Relaxed crystal structures

SnGe2O5 (Cmmm), relaxed in r2SCAN+rVV10:
{"group": "Cmmm", "cell": {"a": 3.837, "b": 11.999, "c": 3.683}, "sites": [["Sn", "2a", 0, 0, 0], ["Ge", "4j", 0, 0.3405, 0.5], ["O", "2c", 0.5, 0, 0.5], ["O", "4i", 0, 0.356, 0], ["O", "4j", 0, 0.1815, 0.5]]}

SnGe2O5 (P21/c), relaxed in r2SCAN+rVV10:
{"group": "P2_1/c", "cell": {"a": 15.28, "b": 4.519, "c": 5.303, "beta": 91.38}, "sites": [["Sn", "4e", 0.4007, 0.0213, 0.2422], ["Ge", "4e", 0.0778, -0.001, 0.8562], ["Ge", "4e", 0.2326, 0.0024, 0.563], ["O", "4e", 0.0314, 0.6871, 0.6412], ["O", "4e", 0.1234, 0.3124, 0.0713], ["O", "4e", 0.1873, 0.6928, 0.3502], ["O", "4e", 0.2777, 0.2945, 0.7873], ["O", "4e", 0.3471, 0.6595, 0.0676]]}

SnGe2O5 (P21/c), relaxed in r2SCAN+rVV10:
{"group": "P2_1/c", "cell": {"a": 15.116, "b": 4.583, "c": 5.469, "beta": 90.25}, "sites": [["Ge", "4e", 0.4153, -0.0176, 0.2262], ["Ge", "4e", 0.077, 0.0063, 0.8505], ["Sn", "4e", 0.2444, 0.0034, 0.5427], ["O", "4e", 0.032, 0.6937, 0.634], ["O", "4e", 0.1237, 0.2946, 0.0751], ["O", "4e", 0.1888, 0.6704, 0.3495], ["O", "4e", 0.3024, 0.3228, 0.7437], ["O", "4e", 0.3676, 0.7013, 0.0134]]}

SnGe2O5 (P-1), relaxed in r2SCAN+rVV10:
{"group": "P-1", "cell": {"a": 5.675, "b": 5.422, "c": 6.995, "alpha": 99.17, "beta": 111.09, "gamma": 105.87}, "sites": [["Sn", "2i", 0.8228, 0.1826, 0.2918], ["Ge", "1h", 0.5, 0.5, 0.5], ["Ge", "1e", 0.5, 0.5, 0], ["Ge", "2i", 0.8281, 0.1869, 0.7911], ["O", "2i", 0.3721, 0.5028, 0.7161], ["O", "2i", 0.1658, 0.2275, 0.9411], ["O", "2i", 0.6826, 0.8742, 0.6061], ["O", "2i", 0.1805, 0.5513, 0.3316], ["O", "2i", 0.3439, 0.7745, 0.0429]]}

SnGe2O5 (P-3), relaxed in r2SCAN+rVV10:
{"group": "P-3", "cell": {"a": 4.869, "c": 29.141}, "sites": [["Sn", "2c", 0, 0, 0.0764], ["Sn", "2d", "1/3", "2/3", 0.1648], ["Sn", "2d", "1/3", "2/3", 0.4555], ["Ge", "2d", "1/3", "2/3", 0.0001], ["Ge", "2c", 0, 0, 0.2399], ["Ge", "2d", "2/3", "1/3", 0.24], ["Ge", "2d", "1/3", "2/3", 0.3102], ["Ge", "2c", 0, 0, 0.3803], ["Ge", "2d", "2/3", "1/3", 0.3804], ["O", "6g", 0.3629, 0.0005, 0.036], ["O", "6g", 0.9604, 0.6663, 0.2035], ["O", "6g", 0.6632, 0.6668, 0.2737], ["O", "6g", 1.0035, 0.6665, 0.3467], ["O", "6g", 0.7063, 0.667, 0.4168]]}

SnGe2O5 (P-1), relaxed in r2SCAN+rVV10:
{"group": "P-1", "cell": {"a": 15.209, "b": 4.526, "c": 5.397, "alpha": 90.67, "beta": 90.43, "gamma": 89.68}, "sites": [["Sn", "2i", 0.4161, -0.0055, 0.2472], ["Ge", "2i", 0.4005, 0.485, 0.7181], ["Ge", "2i", 0.0773, 0.0045, 0.8497], ["Ge", "2i", 0.0776, 0.4979, 0.3541], ["Ge", "2i", 0.237, -0.0044, 0.5497], ["Sn", "2i", 0.2406, 0.4937, 0.0519], ["O", "2i", 0.0311, 0.6931, 0.6352], ["O", "2i", 0.0319, 0.8083, 0.1366], ["O", "2i", 0.121, 0.3014, 0.0727], ["O", "2i", 0.1274, 0.1989, 0.5719], ["O", "2i", 0.1862, 0.6921, 0.3556], ["O", "2i", 0.1895, 0.8248, 0.8371], ["O", "2i", 0.293, 0.2784, 0.7542], ["O", "2i", 0.2868, 0.1654, 0.273], ["O", "2i", 0.3675, 0.6487, 0.0285], ["O", "2i", 0.349, 0.7859, 0.5398]]}

SnGe2O5 (P-1), relaxed in r2SCAN+rVV10:
{"group": "P-1", "cell": {"a": 4.781, "b": 7.582, "c": 11.628, "alpha": 80.91, "beta": 102.15, "gamma": 108.28}, "sites": [["Sn", "2i", 0.3909, 0.7812, 0], ["Sn", "2i", 0.5503, 0.7193, 0.3999], ["Ge", "2i", 0.7607, 0.1606, 0.3773], ["Ge", "2i", 0.0809, 0.9699, 0.1964], ["Ge", "2i", 0.8818, 0.5746, 0.199], ["Ge", "2i", 0.2729, 0.3635, 0.1983], ["O", "2i", 0.2989, 0.185, 0.111], ["O", "2i", 0.7189, 0.9851, 0.0907], ["O", "2i", 0.1036, 0.7817, 0.1128], ["O", "2i", 0.5094, 0.5653, 0.1081], ["O", "2i", 0.9259, 0.4033, 0.1055], ["O", "2i", 0.8733, 0.7588, 0.2868], ["O", "2i", 0.4483, 0.9649, 0.3043], ["O", "2i", 0.0492, 0.1528, 0.2828], ["O", "2i", 0.6458, 0.373, 0.2921], ["O", "2i", 0.22, 0.5273, 0.2924]]}
